Relaxed structures from a DFT study of NH3 adsorbed on Rh(111) precovered with 2.0 CH2CHCH2 per nm²

They can include metastable forms and reference structures, such as a clean host or a free molecule. Learned potentials proposed many of the starting structures, and made any amorphous part.

A slab (C6H13NRh64), relaxed in rev-vdW-DF2 with the first 32 atoms held:
84
Lattice="10.7803 0 0 -5.3901 9.336 0 0 0 22.5" pbc="T T F"
Rh 0 1.556 6
Rh 2.695 1.556 6
Rh 5.39 1.556 6
Rh 8.085 1.556 6
Rh -1.347 3.89 6
Rh 1.347 3.89 6
Rh 4.043 3.89 6
Rh 6.738 3.89 6
Rh -2.695 6.224 6
Rh 0 6.224 6
Rh 2.695 6.224 6
Rh 5.39 6.224 6
Rh -4.043 8.558 6
Rh -1.348 8.558 6
Rh 1.348 8.558 6
Rh 4.043 8.558 6
Rh 1.347 0.778 8.2
Rh 4.043 0.778 8.2
Rh 6.738 0.778 8.2
Rh 9.433 0.778 8.2
Rh 0 3.112 8.2
Rh 2.695 3.112 8.2
Rh 5.39 3.112 8.2
Rh 8.085 3.112 8.2
Rh -1.347 5.446 8.2
Rh 1.347 5.446 8.2
Rh 4.043 5.446 8.2
Rh 6.738 5.446 8.2
Rh -2.695 7.78 8.2
Rh 0 7.78 8.2
Rh 2.695 7.78 8.2
Rh 5.39 7.78 8.2
Rh 6.721 2.335 10.349
Rh 2.686 0.006 10.388
Rh -1.342 2.325 10.359
Rh 1.36 2.334 10.369
Rh 4.025 2.334 10.402
Rh 0.01 4.67 10.356
Rh 2.698 4.674 10.405
Rh 5.373 4.671 10.375
Rh 8.074 4.678 10.355
Rh -4.054 7.024 10.384
Rh -1.351 7.011 10.352
Rh 1.352 7.01 10.388
Rh 4.028 6.998 10.364
Rh 0.001 9.332 10.379
Rh 2.683 9.33 10.37
Rh 5.387 9.327 10.378
Rh -0.046 1.579 12.514
Rh 5.398 1.562 12.51
Rh 8.068 1.584 12.512
Rh -1.363 3.894 12.524
Rh 1.312 3.9 12.521
Rh 6.752 3.894 12.515
Rh -2.699 6.21 12.518
Rh -0.04 6.206 12.51
Rh 5.386 6.228 12.509
Rh -1.347 8.542 12.511
Rh 4.035 8.571 12.501
Rh 2.681 1.545 12.632
Rh 4.046 3.891 12.62
Rh 2.675 6.238 12.642
Rh -4.056 8.546 12.723
Rh 1.326 8.577 12.729
C 1.298 0.227 14.709
C 2.395 1.194 14.697
C 2.499 6.667 14.704
C 2.187 8.096 14.719
N 4.201 3.865 14.758
C -3.927 8.156 14.823
C 0.874 8.636 14.819
H 0.292 0.638 14.878
H 3.028 8.78 14.905
H 5.002 4.44 15.035
H 3.342 0.799 15.096
H 2.112 2.161 15.137
H 4.358 2.905 15.077
H 1.693 6.026 15.095
H -2.943 7.755 15.089
H 0.046 7.963 15.069
H 6.146 0.329 15.169
H 3.35 4.233 15.194
H 3.478 6.445 15.152
H 6.009 7.55 15.164

A slab (C6H13NRh64), relaxed in rev-vdW-DF2 with the first 32 atoms held:
84
Lattice="10.7803 0 0 -5.3901 9.336 0 0 0 22.5" pbc="T T F"
Rh 0 1.556 6
Rh 2.695 1.556 6
Rh 5.39 1.556 6
Rh 8.085 1.556 6
Rh -1.347 3.89 6
Rh 1.347 3.89 6
Rh 4.043 3.89 6
Rh 6.738 3.89 6
Rh -2.695 6.224 6
Rh 0 6.224 6
Rh 2.695 6.224 6
Rh 5.39 6.224 6
Rh -4.043 8.558 6
Rh -1.348 8.558 6
Rh 1.348 8.558 6
Rh 4.043 8.558 6
Rh 1.347 0.778 8.2
Rh 4.043 0.778 8.2
Rh 6.738 0.778 8.2
Rh 9.433 0.778 8.2
Rh 0 3.112 8.2
Rh 2.695 3.112 8.2
Rh 5.39 3.112 8.2
Rh 8.085 3.112 8.2
Rh -1.347 5.446 8.2
Rh 1.347 5.446 8.2
Rh 4.043 5.446 8.2
Rh 6.738 5.446 8.2
Rh -2.695 7.78 8.2
Rh 0 7.78 8.2
Rh 2.695 7.78 8.2
Rh 5.39 7.78 8.2
Rh 0.001 4.673 10.35
Rh -1.351 7.011 10.349
Rh 2.688 0.01 10.388
Rh -1.343 2.326 10.363
Rh 1.356 2.333 10.371
Rh 4.022 2.323 10.393
Rh 6.726 2.345 10.377
Rh 2.694 4.682 10.37
Rh 5.386 4.669 10.379
Rh 8.067 4.671 10.374
Rh -4.052 7.018 10.376
Rh 1.352 7.014 10.388
Rh 4.031 7.002 10.364
Rh 0.009 9.334 10.384
Rh 2.684 9.332 10.371
Rh 5.386 9.33 10.375
Rh -0.036 1.59 12.522
Rh 5.39 1.569 12.514
Rh 8.082 1.571 12.51
Rh -1.348 3.899 12.52
Rh 1.328 3.914 12.508
Rh 4.023 3.906 12.516
Rh -2.698 6.232 12.511
Rh -0.039 6.212 12.508
Rh 5.378 6.244 12.519
Rh -1.345 8.54 12.512
Rh 4.047 8.576 12.511
Rh 6.732 3.901 12.626
Rh 2.682 6.215 12.633
Rh -4.041 8.549 12.631
Rh 2.693 1.57 12.716
Rh 1.334 8.574 12.729
C 1.706 0.998 14.701
C 2.474 6.545 14.706
C 2.263 7.986 14.718
C -3.886 8.892 14.705
H 0.809 1.622 14.837
C 2.97 1.64 14.83
N 6.74 3.94 14.771
C 0.994 8.622 14.834
H 3.155 8.611 14.876
H 3.83 1.03 15.13
H 7.562 3.431 15.111
H 5.888 3.505 15.135
H 6.788 4.913 15.089
H 1.619 5.949 15.058
H 3.429 6.218 15.139
H 0.126 8.011 15.106
H -3.033 8.307 15.078
H -4.844 8.563 15.128
H 6.349 0.319 15.192
H 2.995 2.679 15.174

A slab (C6H13NRh64), relaxed in rev-vdW-DF2 with the first 32 atoms held:
84
Lattice="10.7803 0 0 -5.3901 9.336 0 0 0 22.5" pbc="T T F"
Rh 0 1.556 6
Rh 2.695 1.556 6
Rh 5.39 1.556 6
Rh 8.085 1.556 6
Rh -1.347 3.89 6
Rh 1.347 3.89 6
Rh 4.043 3.89 6
Rh 6.738 3.89 6
Rh -2.695 6.224 6
Rh 0 6.224 6
Rh 2.695 6.224 6
Rh 5.39 6.224 6
Rh -4.043 8.558 6
Rh -1.348 8.558 6
Rh 1.348 8.558 6
Rh 4.043 8.558 6
Rh 1.347 0.778 8.2
Rh 4.043 0.778 8.2
Rh 6.738 0.778 8.2
Rh 9.433 0.778 8.2
Rh 0 3.112 8.2
Rh 2.695 3.112 8.2
Rh 5.39 3.112 8.2
Rh 8.085 3.112 8.2
Rh -1.347 5.446 8.2
Rh 1.347 5.446 8.2
Rh 4.043 5.446 8.2
Rh 6.738 5.446 8.2
Rh -2.695 7.78 8.2
Rh 0 7.78 8.2
Rh 2.695 7.78 8.2
Rh 5.39 7.78 8.2
Rh -0.003 0.011 10.389
Rh -1.336 2.324 10.39
Rh 1.332 2.333 10.371
Rh 4.029 2.337 10.382
Rh 6.738 2.336 10.355
Rh -2.696 4.675 10.36
Rh 0 4.682 10.371
Rh 2.691 4.666 10.374
Rh 5.38 4.671 10.373
Rh -4.043 7.019 10.372
Rh -1.344 7.006 10.37
Rh 1.336 7.009 10.385
Rh 4.037 7.011 10.351
Rh -2.698 9.33 10.372
Rh -0.004 9.333 10.372
Rh 2.677 9.328 10.387
Rh 2.701 1.579 12.509
Rh 5.39 1.576 12.51
Rh 8.056 1.575 12.52
Rh -1.365 3.914 12.519
Rh 1.327 3.906 12.508
Rh 6.748 3.899 12.521
Rh -2.713 6.227 12.523
Rh 2.708 6.221 12.511
Rh 5.386 6.235 12.509
Rh 4.019 8.543 12.51
Rh -1.381 8.584 12.518
Rh 4.047 3.9 12.625
Rh -0.005 6.218 12.629
Rh -4.062 8.548 12.64
Rh -0.02 1.573 12.726
Rh 1.339 8.57 12.718
C 0.885 0.987 14.722
C 0.129 6.577 14.703
C 0.362 8.015 14.702
C -4.292 8.881 14.707
C -0.382 1.624 14.83
N 4.096 3.93 14.771
C 1.637 8.636 14.831
H -0.524 8.655 14.84
H 1.779 1.608 14.883
H 9.529 1.013 15.095
H 4.347 2.999 15.118
H 3.185 4.205 15.149
H 4.807 4.604 15.073
H 0.967 5.977 15.086
H -0.839 6.266 15.117
H 2.492 8.014 15.121
H 5.631 8.286 15.056
H 7.074 0.337 15.175
H -0.429 2.659 15.179
H -3.344 8.549 15.151

A slab (C6H13NRh64), relaxed in rev-vdW-DF2 with the first 32 atoms held:
84
Lattice="10.7803 0 0 -5.3901 9.336 0 0 0 22.5" pbc="T T F"
Rh 0 1.556 6
Rh 2.695 1.556 6
Rh 5.39 1.556 6
Rh 8.085 1.556 6
Rh -1.347 3.89 6
Rh 1.347 3.89 6
Rh 4.043 3.89 6
Rh 6.738 3.89 6
Rh -2.695 6.224 6
Rh 0 6.224 6
Rh 2.695 6.224 6
Rh 5.39 6.224 6
Rh -4.043 8.558 6
Rh -1.348 8.558 6
Rh 1.348 8.558 6
Rh 4.043 8.558 6
Rh 1.347 0.778 8.2
Rh 4.043 0.778 8.2
Rh 6.738 0.778 8.2
Rh 9.433 0.778 8.2
Rh 0 3.112 8.2
Rh 2.695 3.112 8.2
Rh 5.39 3.112 8.2
Rh 8.085 3.112 8.2
Rh -1.347 5.446 8.2
Rh 1.347 5.446 8.2
Rh 4.043 5.446 8.2
Rh 6.738 5.446 8.2
Rh -2.695 7.78 8.2
Rh 0 7.78 8.2
Rh 2.695 7.78 8.2
Rh 5.39 7.78 8.2
Rh 10.774 0.002 10.391
Rh -1.341 2.322 10.375
Rh 1.34 2.334 10.365
Rh 4.026 2.337 10.385
Rh 6.734 2.335 10.352
Rh 0.005 4.67 10.352
Rh 2.693 4.677 10.402
Rh 5.372 4.674 10.38
Rh 8.075 4.674 10.359
Rh -1.351 7.007 10.352
Rh 1.352 7.009 10.388
Rh 4.031 7.003 10.366
Rh 6.722 7.027 10.392
Rh -2.705 9.334 10.372
Rh 0.005 9.328 10.382
Rh 2.687 9.33 10.37
Rh 2.707 1.56 12.51
Rh 5.393 1.564 12.509
Rh 8.06 1.58 12.512
Rh -1.362 3.898 12.524
Rh 1.313 3.898 12.515
Rh 6.748 3.897 12.521
Rh -2.7 6.217 12.522
Rh -0.041 6.208 12.51
Rh 5.385 6.223 12.515
Rh -1.36 8.546 12.513
Rh 4.022 8.569 12.498
Rh -0.024 1.57 12.636
Rh 4.044 3.886 12.625
Rh 2.672 6.233 12.645
Rh -4.051 8.551 12.719
Rh 1.318 8.572 12.734
C 1.302 0.361 14.711
C 0.184 1.293 14.713
C 2.485 6.642 14.709
C 2.168 8.07 14.728
H 2.305 0.796 14.848
N 4.093 3.789 14.768
C -4.196 8.283 14.831
C 0.855 8.608 14.823
H 3.005 8.753 14.927
H 4.258 2.819 15.05
H 10.02 0.89 15.104
H 0.408 2.288 15.119
H 4.864 4.369 15.116
H 1.677 5.998 15.092
H 0.023 7.935 15.059
H 5.612 7.861 15.111
H 6.123 0.3 15.177
H 3.209 4.117 15.167
H 3.461 6.416 15.16
H -3.333 7.714 15.187
